Relaxed structures from a DFT study of these cases:
- H2O adsorbed on a full inhibitor layer of acetic acid (bound by AcOH + OH* → C2H3O2* + H2O; 3.9 per nm²) on amorphous Ta2O5 with 4.7 OH per nm²
- the reaction C2H3O2* + H2O → AcOH + OH* at a full inhibitor layer of acetic acid (bound by AcOH + OH* → C2H3O2* + H2O; 3.9 per nm²) on amorphous Ta2O5 with 4.7 OH per nm²

They can include metastable forms and reference structures, such as a clean host or a free molecule. Learned potentials proposed many of the starting structures, and made any amorphous part.

A slab (C10H24O72Ta24), relaxed in r2SCAN+rVV10 with the first 49 atoms held:
130
Lattice="11.1278 0 0 -0.443 11.4116 0 0 0 30" pbc="T T F"
H 3.724 9.519 6
H 2.882 7.387 6.176
O 2.842 9.295 6.318
O 2.924 6.495 6.567
H 0.595 9.244 6.573
H 1.854 0.684 7.546
O 0.745 9.534 7.479
H 6.773 5.905 7.679
O 9.882 7.999 7.74
O 7.698 6.181 7.752
O 4.599 10.291 7.785
O 2.536 0.328 8.125
O 4.84 5.154 8.054
Ta 2.679 9.712 8.248
Ta 3.183 6.081 8.387
O 7.596 0.341 8.471
O 9.711 10.951 8.577
H 5.228 4.593 8.747
O 1.61 5.16 8.701
O 10.525 2.332 8.774
O 10.202 5.142 8.752
Ta 9.133 6.652 8.841
O 3.209 7.957 8.753
Ta 5.841 0.005 9.033
O 1.934 2.64 8.963
Ta 10.502 9.309 9.037
O 4.866 1.625 9.154
Ta 9.224 1.087 9.33
Ta 0.371 3.85 9.551
O 7.918 2.576 9.663
O 1.227 9.525 9.707
Ta 3.028 1.444 9.814
O 8.508 8.423 9.819
O 3.427 10.754 9.916
O -0.254 7.551 10.129
O 3.652 5.793 10.381
O 8.093 5.995 10.474
O 5.946 4.169 10.618
O 5.814 10.594 10.649
Ta 7.89 4.029 10.814
O 9.86 3.814 10.904
O 9.649 0.663 11.041
O 5.704 8.032 10.97
O 10.435 9.963 11.014
O 1.763 1.004 11.234
O 3.557 2.826 11.165
O 1.224 3.877 11.188
Ta 7.494 7.897 11.373
O 2.809 8.551 11.393
Ta 4.342 4.62 11.553
Ta 0.828 8.476 11.559
Ta 4.334 9.606 11.631
Ta 0.255 0.034 12.201
O 7.672 9.489 12.371
O -0.071 2.04 12.522
O 8.012 3.553 12.581
O 1.186 6.865 12.557
O 3.672 11.108 12.596
Ta 1.965 2.699 12.711
O 1.01 9.985 12.699
O 2.923 4.635 12.938
O 5.393 5.521 12.879
O 9.984 5.488 12.949
Ta 10.07 3.612 12.962
O 10.022 8.272 12.995
O 7.679 6.898 13.07
O 4.904 8.971 13.379
O 1.628 0.896 13.659
O 3.567 2.31 13.71
O 0.792 3.922 13.804
O 9.905 11.068 13.766
Ta 8.644 9.728 13.972
Ta 1.807 5.836 14.054
Ta 3.459 0.434 14.279
Ta 6.534 5.883 14.337
Ta 9.704 6.849 14.266
O 3.053 7.134 14.489
O 9.396 3.142 14.68
O 2.949 9.973 14.947
O 7.417 10.792 14.897
O 5.276 0.661 15.007
O 6.37 4.121 15.093
O 0.212 6.495 15.055
Ta 4.202 8.592 15.109
O 8.363 5.648 15.196
O 8.864 8.368 15.248
O 5.649 7.096 15.345
O 2.419 4.862 15.729
Ta 7.994 3.534 15.886
O 2.79 0.861 16.123
H 0.915 2.867 16.13
O 7.509 1.829 16.229
Ta 6.113 11.407 16.175
O 5.331 9.685 16.27
H 0.299 1.311 16.633
H 4.511 3.986 16.84
C 0.955 2.129 16.936
C 2.667 5.064 16.986
O 3.316 7.932 16.975
C 2.36 1.637 17.069
H 4.653 5.688 17.261
C 4.065 4.781 17.433
O 9.385 3.803 17.472
H 2.63 10.427 17.502
O 7.333 4.429 17.747
O 5.416 0.83 17.769
H 4.508 1.288 17.818
O 1.793 5.478 17.757
O 7.335 11.067 17.796
H 0.614 2.601 17.853
O 3.085 1.926 18.025
C 2.842 8.402 18.033
C 8.488 4.272 18.256
C 2.927 9.84 18.373
H 6.041 1.145 18.49
H 4.089 4.536 18.492
H 2.136 6.676 18.507
H 3.971 10.094 18.563
H 10.248 0.506 18.672
C 8.146 0.379 18.813
O 2.255 7.638 18.891
H 2.32 10.08 19.24
O 7.44 1.269 19.3
C 9.51 0.073 19.352
H 9.235 10.409 19.369
C 8.781 4.56 19.676
H 9.824 4.845 19.795
H 8.106 5.321 20.059
H 8.603 3.631 20.226
H 9.642 0.506 20.34

A slab (C10H24O72Ta24), relaxed in r2SCAN+rVV10 with the first 49 atoms held:
130
Lattice="11.1278 0 0 -0.443 11.4116 0 0 0 30" pbc="T T F"
H 3.724 9.519 6
H 2.882 7.387 6.176
O 2.842 9.295 6.318
O 2.924 6.495 6.567
H 0.595 9.244 6.573
H 1.854 0.684 7.546
O 0.745 9.534 7.479
H 6.773 5.905 7.679
O 9.882 7.999 7.74
O 7.698 6.181 7.752
O 4.599 10.291 7.785
O 2.536 0.328 8.125
O 4.84 5.154 8.054
Ta 2.679 9.712 8.248
Ta 3.183 6.081 8.387
O 7.596 0.341 8.471
O 9.711 10.951 8.577
H 5.228 4.593 8.747
O 1.61 5.16 8.701
O 10.525 2.332 8.774
O 10.202 5.142 8.752
Ta 9.133 6.652 8.841
O 3.209 7.957 8.753
Ta 5.841 0.005 9.033
O 1.934 2.64 8.963
Ta 10.502 9.309 9.037
O 4.866 1.625 9.154
Ta 9.224 1.087 9.33
Ta 0.371 3.85 9.551
O 7.918 2.576 9.663
O 1.227 9.525 9.707
Ta 3.028 1.444 9.814
O 8.508 8.423 9.819
O 3.427 10.754 9.916
O -0.254 7.551 10.129
O 3.652 5.793 10.381
O 8.093 5.995 10.474
O 5.946 4.169 10.618
O 5.814 10.594 10.649
Ta 7.89 4.029 10.814
O 9.86 3.814 10.904
O 9.649 0.663 11.041
O 5.704 8.032 10.97
O 10.435 9.963 11.014
O 1.763 1.004 11.234
O 3.557 2.826 11.165
O 1.224 3.877 11.188
Ta 7.494 7.897 11.373
O 2.809 8.551 11.393
Ta 4.332 4.611 11.555
Ta 0.827 8.459 11.569
Ta 4.333 9.608 11.622
Ta 0.272 0.025 12.191
O 7.664 9.493 12.367
O -0.067 2.038 12.523
O 7.995 3.572 12.582
O 1.182 6.883 12.594
O 3.707 11.11 12.624
Ta 1.951 2.72 12.722
O 1.018 9.981 12.698
O 2.903 4.653 12.939
O 5.398 5.439 12.923
Ta 10.054 3.593 12.963
O 9.979 5.473 12.957
O 10.002 8.276 12.972
O 7.654 6.882 13.071
O 4.935 8.93 13.341
O 1.663 0.91 13.651
O 3.591 2.348 13.714
O 0.767 3.921 13.808
O 9.938 11.06 13.764
Ta 8.64 9.755 13.958
Ta 1.809 5.834 14.118
Ta 9.696 6.856 14.243
Ta 3.502 0.5 14.287
Ta 6.559 5.825 14.352
O 3.063 7.136 14.526
O 9.322 3.029 14.637
O 7.457 10.908 14.834
O 2.982 9.991 14.928
O 5.29 0.719 15.104
O 0.189 6.527 15.062
Ta 4.211 8.623 15.062
O 6.435 4.084 15.188
O 8.392 5.636 15.187
O 8.833 8.387 15.23
O 5.667 7.013 15.397
O 2.348 4.894 15.756
Ta 8.066 3.494 15.953
H 0.534 10.199 16.035
O 2.753 0.834 16.121
O 5.461 9.652 16.11
Ta 6.628 0.009 16.189
H 4.176 3.356 16.385
H 0.225 0.317 16.463
O 7.545 1.823 16.464
C 0.447 10.946 16.83
C 2.652 4.75 17.036
O 3.523 8.076 17.042
C 2.258 0.09 17.072
H 5.55 7.006 17.106
O 9.785 3.92 17.161
C 3.756 3.762 17.302
H 0.051 10.48 17.728
O 7.407 10.736 17.693
O 7.817 4.554 17.797
H 4.399 0.274 17.908
O 5.41 0.377 17.891
H 3.358 2.948 17.91
H 4.535 4.252 17.89
O 2.083 5.364 17.917
C 9.083 4.553 18.012
H 8.253 8.282 17.965
O 5.253 7.095 18.052
C 4.093 7.696 18.077
O 2.45 11.279 18.102
H 5.318 11.201 18.635
C 7.141 9.93 18.682
C 8.14 8.837 18.899
H 10.78 5.205 19.092
H 9.113 9.276 19.13
C 9.696 5.258 19.158
H 9.36 6.295 19.153
C 3.477 7.874 19.409
H 2.886 8.788 19.408
O 6.134 10.051 19.385
H 2.81 7.02 19.559
H 7.819 8.183 19.705
H 9.336 4.809 20.086
H 4.238 7.892 20.184

A slab (C10H22O71Ta24), relaxed in r2SCAN+rVV10 with the first 49 atoms held:
127
Lattice="11.1278 0 0 -0.443 11.4116 0 0 0 30" pbc="T T F"
H 3.724 9.519 6
H 2.882 7.387 6.176
O 2.842 9.295 6.318
O 2.924 6.495 6.567
H 0.595 9.244 6.573
H 1.854 0.684 7.546
O 0.745 9.534 7.479
H 6.773 5.905 7.679
O 9.882 7.999 7.74
O 7.698 6.181 7.752
O 4.599 10.291 7.785
O 2.536 0.328 8.125
O 4.84 5.154 8.054
Ta 2.679 9.712 8.248
Ta 3.183 6.081 8.387
O 7.596 0.341 8.471
O 9.711 10.951 8.577
H 5.228 4.593 8.747
O 1.61 5.16 8.701
O 10.525 2.332 8.774
O 10.202 5.142 8.752
Ta 9.133 6.652 8.841
O 3.209 7.957 8.753
Ta 5.841 0.005 9.033
O 1.934 2.64 8.963
Ta 10.502 9.309 9.037
O 4.866 1.625 9.154
Ta 9.224 1.087 9.33
Ta 0.371 3.85 9.551
O 7.918 2.576 9.663
O 1.227 9.525 9.707
Ta 3.028 1.444 9.814
O 8.508 8.423 9.819
O 3.427 10.754 9.916
O -0.254 7.551 10.129
O 3.652 5.793 10.381
O 8.093 5.995 10.474
O 5.946 4.169 10.618
O 5.814 10.594 10.649
Ta 7.89 4.029 10.814
O 9.86 3.814 10.904
O 9.649 0.663 11.041
O 5.704 8.032 10.97
O 10.435 9.963 11.014
O 1.763 1.004 11.234
O 3.557 2.826 11.165
O 1.224 3.877 11.188
Ta 7.494 7.897 11.373
O 2.809 8.551 11.393
Ta 4.337 4.612 11.554
Ta 0.838 8.461 11.563
Ta 4.321 9.637 11.631
Ta 0.265 0.024 12.189
O 7.662 9.486 12.397
O -0.065 2.034 12.521
O 7.999 3.561 12.578
O 1.167 6.873 12.58
O 3.662 11.112 12.604
Ta 1.958 2.713 12.717
O 1.01 9.978 12.698
O 2.905 4.643 12.932
O 5.396 5.446 12.922
O 9.982 5.472 12.948
Ta 10.061 3.593 12.957
O 10.002 8.28 12.999
O 7.664 6.877 13.067
O 4.959 8.989 13.357
O 1.638 0.894 13.667
O 3.571 2.331 13.707
O 0.776 3.919 13.808
O 9.926 11.058 13.763
Ta 8.683 9.701 13.965
Ta 1.817 5.831 14.097
Ta 3.441 0.473 14.318
Ta 9.708 6.83 14.261
Ta 6.549 5.853 14.352
O 3.082 7.158 14.427
O 9.334 3.038 14.633
O 2.977 9.974 14.894
O 5.329 0.715 14.968
Ta 4.208 8.595 15.048
O 7.516 10.814 14.968
O 0.206 6.502 15.066
O 6.423 4.1 15.188
O 8.393 5.623 15.186
O 8.857 8.343 15.25
O 5.67 7.084 15.335
O 2.403 4.954 15.742
Ta 8.057 3.507 15.931
Ta 6.587 0.049 16.106
O 2.818 0.84 16.132
H 0.22 0.973 16.13
O 5.372 9.702 16.239
O 7.559 1.813 16.412
H 4.09 3.23 16.426
O 3.335 7.983 16.94
C 2.555 4.621 17.015
C 2.016 0.311 17.062
C 0.681 0.996 17.122
O 9.758 3.964 17.15
C 3.811 3.842 17.281
H 0.817 2.051 17.374
H 4.621 4.559 17.451
H 5.089 9.175 17.736
O 7.772 4.518 17.798
O 1.916 10.802 17.768
H 0.034 0.517 17.852
O 5.486 0.678 17.872
O 1.761 4.944 17.875
C 9.039 4.595 17.987
C 3.504 8.278 18.137
O 6.922 11.026 18.123
H 3.697 3.23 18.173
O 4.574 8.891 18.555
C 6.364 0.194 18.656
H 9.585 6.458 18.73
H 2.058 6.962 18.922
C 9.635 5.416 19.061
H 1.702 8.696 19.051
H 10.679 5.146 19.199
C 2.485 7.938 19.152
H 9.05 5.332 19.975
C 6.202 0.278 20.13
H 2.898 7.979 20.156
H 5.782 1.245 20.403
H 5.042 10.92 20.424
H 7.147 0.098 20.634

A slab (C10H22O71Ta24), relaxed in r2SCAN+rVV10 with the first 49 atoms held:
127
Lattice="11.1278 0 0 -0.443 11.4116 0 0 0 30" pbc="T T F"
H 3.724 9.519 6
H 2.882 7.387 6.176
O 2.842 9.295 6.318
O 2.924 6.495 6.567
H 0.595 9.244 6.573
H 1.854 0.684 7.546
O 0.745 9.534 7.479
H 6.773 5.905 7.679
O 9.882 7.999 7.74
O 7.698 6.181 7.752
O 4.599 10.291 7.785
O 2.536 0.328 8.125
O 4.84 5.154 8.054
Ta 2.679 9.712 8.248
Ta 3.183 6.081 8.387
O 7.596 0.341 8.471
O 9.711 10.951 8.577
H 5.228 4.593 8.747
O 1.61 5.16 8.701
O 10.525 2.332 8.774
O 10.202 5.142 8.752
Ta 9.133 6.652 8.841
O 3.209 7.957 8.753
Ta 5.841 0.005 9.033
O 1.934 2.64 8.963
Ta 10.502 9.309 9.037
O 4.866 1.625 9.154
Ta 9.224 1.087 9.33
Ta 0.371 3.85 9.551
O 7.918 2.576 9.663
O 1.227 9.525 9.707
Ta 3.028 1.444 9.814
O 8.508 8.423 9.819
O 3.427 10.754 9.916
O -0.254 7.551 10.129
O 3.652 5.793 10.381
O 8.093 5.995 10.474
O 5.946 4.169 10.618
O 5.814 10.594 10.649
Ta 7.89 4.029 10.814
O 9.86 3.814 10.904
O 9.649 0.663 11.041
O 5.704 8.032 10.97
O 10.435 9.963 11.014
O 1.763 1.004 11.234
O 3.557 2.826 11.165
O 1.224 3.877 11.188
Ta 7.494 7.897 11.373
O 2.809 8.551 11.393
Ta 4.336 4.618 11.556
Ta 0.824 8.462 11.567
Ta 4.339 9.592 11.599
Ta 0.27 0.024 12.2
O 7.656 9.484 12.393
O -0.062 2.031 12.543
O 3.684 11.122 12.546
O 8.002 3.534 12.574
O 1.172 6.873 12.575
Ta 1.958 2.721 12.723
O 1.02 9.983 12.697
O 2.907 4.661 12.937
O 5.382 5.526 12.879
Ta 10.054 3.594 12.97
O 9.961 5.471 12.951
O 10.009 8.275 12.989
O 7.668 6.891 13.061
O 4.901 8.984 13.355
O 1.681 0.91 13.688
O 3.596 2.36 13.691
O 0.775 3.933 13.799
O 9.922 11.061 13.763
Ta 8.649 9.734 13.98
Ta 1.797 5.833 14.1
Ta 3.548 0.478 14.207
Ta 6.514 5.897 14.339
Ta 9.688 6.844 14.252
O 3.01 7.196 14.504
O 9.351 3.124 14.678
O 5.398 0.663 14.805
O 2.966 10.048 14.966
O 7.478 10.816 14.962
O 6.351 4.147 15.108
O 0.183 6.495 15.059
Ta 4.173 8.626 15.066
O 8.348 5.65 15.191
O 8.843 8.359 15.241
O 5.617 7.107 15.339
O 2.379 4.928 15.737
Ta 7.982 3.564 15.9
Ta 6.557 0.063 16.145
O 3.113 1.032 16.192
O 5.388 9.668 16.216
O 7.411 1.874 16.267
H 4.415 3.648 16.632
C 2.625 4.76 17.026
O 3.424 7.983 17.035
H 4.676 5.301 17.11
C 3.734 0.992 17.294
C 4.059 4.422 17.313
O 4.94 0.635 17.435
O 9.411 3.801 17.433
H 5.408 8.977 17.607
O 7.393 4.515 17.745
O 1.772 4.881 17.88
O 6.994 11.14 17.907
C 8.551 4.304 18.236
C 3.902 8.018 18.187
H 2.293 2.199 18.311
H 4.193 4.123 18.35
C 2.962 1.365 18.519
O 5.064 8.531 18.457
H 2.337 0.508 18.787
C 7.802 0.347 19.021
H 2.714 6.507 19.082
O 7.662 1.537 19.212
H 3.632 1.589 19.345
C 3.134 7.48 19.338
H 2.287 8.149 19.512
C 8.885 4.578 19.647
H 8.825 10.313 19.58
H 9.946 4.795 19.743
H 8.265 5.381 20.038
C 7.967 10.818 20.025
H 8.658 3.659 20.196
H 3.749 7.434 20.232
H 7.24 10.043 20.276
H 8.267 11.356 20.92

A slab (C8H20O70Ta24), relaxed in r2SCAN+rVV10 with the first 49 atoms held:
122
Lattice="11.1278 0 0 -0.443 11.4116 0 0 0 30" pbc="T T F"
H 3.724 9.519 6
H 2.882 7.387 6.176
O 2.842 9.295 6.318
O 2.924 6.495 6.567
H 0.595 9.244 6.573
H 1.854 0.684 7.546
O 0.745 9.534 7.479
H 6.773 5.905 7.679
O 9.882 7.999 7.74
O 7.698 6.181 7.752
O 4.599 10.291 7.785
O 2.536 0.328 8.125
O 4.84 5.154 8.054
Ta 2.679 9.712 8.248
Ta 3.183 6.081 8.387
O 7.596 0.341 8.471
O 9.711 10.951 8.577
H 5.228 4.593 8.747
O 1.61 5.16 8.701
O 10.525 2.332 8.774
O 10.202 5.142 8.752
Ta 9.133 6.652 8.841
O 3.209 7.957 8.753
Ta 5.841 0.005 9.033
O 1.934 2.64 8.963
Ta 10.502 9.309 9.037
O 4.866 1.625 9.154
Ta 9.224 1.087 9.33
Ta 0.371 3.85 9.551
O 7.918 2.576 9.663
O 1.227 9.525 9.707
Ta 3.028 1.444 9.814
O 8.508 8.423 9.819
O 3.427 10.754 9.916
O -0.254 7.551 10.129
O 3.652 5.793 10.381
O 8.093 5.995 10.474
O 5.946 4.169 10.618
O 5.814 10.594 10.649
Ta 7.89 4.029 10.814
O 9.86 3.814 10.904
O 9.649 0.663 11.041
O 5.704 8.032 10.97
O 10.435 9.963 11.014
O 1.763 1.004 11.234
O 3.557 2.826 11.165
O 1.224 3.877 11.188
Ta 7.494 7.897 11.373
O 2.809 8.551 11.393
Ta 4.337 4.61 11.553
Ta 0.824 8.455 11.575
Ta 4.327 9.608 11.612
Ta 0.255 0.021 12.187
O 7.652 9.467 12.436
O -0.061 2.036 12.512
O 8.002 3.571 12.582
O 1.193 6.875 12.584
O 3.653 11.1 12.59
Ta 1.949 2.72 12.716
O 1.021 9.986 12.692
O 2.912 4.637 12.939
O 5.404 5.432 12.919
O 10.006 5.471 12.928
Ta 10.067 3.597 12.956
O 10.033 8.273 12.98
O 7.675 6.86 13.051
O 4.953 8.979 13.334
O 1.624 0.892 13.679
O 3.56 2.318 13.716
O 0.78 3.917 13.808
O 9.926 11.053 13.753
Ta 8.653 9.729 14.018
Ta 1.837 5.835 14.11
Ta 9.729 6.838 14.234
Ta 3.423 0.448 14.252
Ta 6.57 5.827 14.343
O 3.097 7.15 14.47
O 9.356 3.045 14.634
O 5.338 0.737 14.877
O 3.009 9.973 14.917
O 0.221 6.514 15.057
Ta 4.262 8.596 15.053
O 7.599 10.818 15.094
O 6.44 4.089 15.202
O 8.415 5.61 15.165
O 8.883 8.329 15.249
O 5.688 7.058 15.323
O 2.381 4.935 15.756
Ta 8.09 3.521 15.938
Ta 6.518 0.145 16.097
O 5.484 9.676 16.135
O 2.904 0.79 16.168
H 0.697 10.078 16.252
O 7.615 1.81 16.406
H 0.447 0.246 16.605
H 3.867 3.13 16.795
O 3.447 8.026 16.992
C 0.665 10.883 16.994
C 2.492 4.75 17.066
C 2.064 11.406 17.135
O 9.764 3.959 17.18
H 4.598 4.646 17.287
C 3.733 3.995 17.445
H 5.362 9.092 17.618
O 5.814 0.347 17.824
O 7.778 4.555 17.789
O 1.675 5.172 17.856
H 0.3 10.485 17.937
H 4.862 0.135 18.029
C 9.039 4.598 18.01
O 2.789 11.099 18.075
C 3.819 8.197 18.172
H 3.692 3.692 18.488
O 4.961 8.732 18.473
H 9.904 6.361 18.683
H 2.361 6.938 19.048
C 9.634 5.387 19.106
C 2.948 7.817 19.307
H 10.561 4.924 19.438
H 2.271 8.662 19.465
H 8.921 5.536 19.912
H 3.532 7.671 20.212
